Relaxed crystal structures

Zn3AsP (P42/nmc), relaxed in HSE06:
{"group": "P4_2/nmc", "origin": 1, "cell": {"a": 8.256, "c": 11.606}, "sites": [["Zn", "8g", 0, 0.2081, 0.1149], ["Zn", "8g", 0, 0.291, 0.3848], ["Zn", "8g", 0, 0.2497, 0.6485], ["P", "4c", 0, 0, 0.2553], ["P", "4d", 0, 0.5, 0.2439], ["As", "8f", 0.2502, 0.2502, 0]]}

Zn6Sn3P8 (P-4m2), relaxed in r2SCAN:
{"group": "P-4m2", "cell": {"a": 8.008, "c": 5.651}, "sites": [["Zn", "1a", 0, 0, 0], ["Zn", "1d", 0, 0, 0.5], ["Zn", "4h", 0.2502, 0.2502, 0], ["Sn", "1c", 0.5, 0.5, 0.5], ["Sn", "2g", 0, 0.5, 0.4965], ["P", "4j", 0.2445, 0, 0.2425], ["P", "4k", 0.2509, 0.5, 0.2272]]}

SnAs (C2/m), relaxed in HSE06:
{"group": "C2/m", "cell": {"a": 24.118, "b": 4.065, "c": 10.23, "beta": 136.21}, "sites": [["Sn", "4i", 0.0723, 0, 0.0487], ["Sn", "4i", 0.7516, 0, 0.2202], ["Sn", "4i", 0.626, 0, 0.8202], ["As", "4i", 0.6626, 0, 0.2817], ["As", "4i", 0.0327, 0, 0.728], ["As", "4i", 0.3528, 0, 0.3997]]}

Sn3As4 (P-43m), relaxed in HSE06:
{"group": "P-43m", "cell": {"a": 5.81}, "sites": [["Sn", "3c", 0, 0.5, 0.5], ["As", "4e", 0.2165, 0.2165, 0.2165]]}

Sn3As3P (I213), relaxed in HSE06:
{"group": "I2_13", "cell": {"a": 11.491}, "sites": [["Sn", "12b", 0.2462, 0, 0.25], ["Sn", "12b", 0.7493, 0, 0.25], ["P", "8a", 0.1125, 0.1125, 0.1125], ["As", "24c", 0.8944, 0.8935, 0.1082]]}

Sn3As4 (P-43m), relaxed in r2SCAN:
{"group": "P-43m", "cell": {"a": 5.816}, "sites": [["Sn", "3c", 0, 0.5, 0.5], ["As", "4e", 0.2161, 0.2161, 0.2161]]}
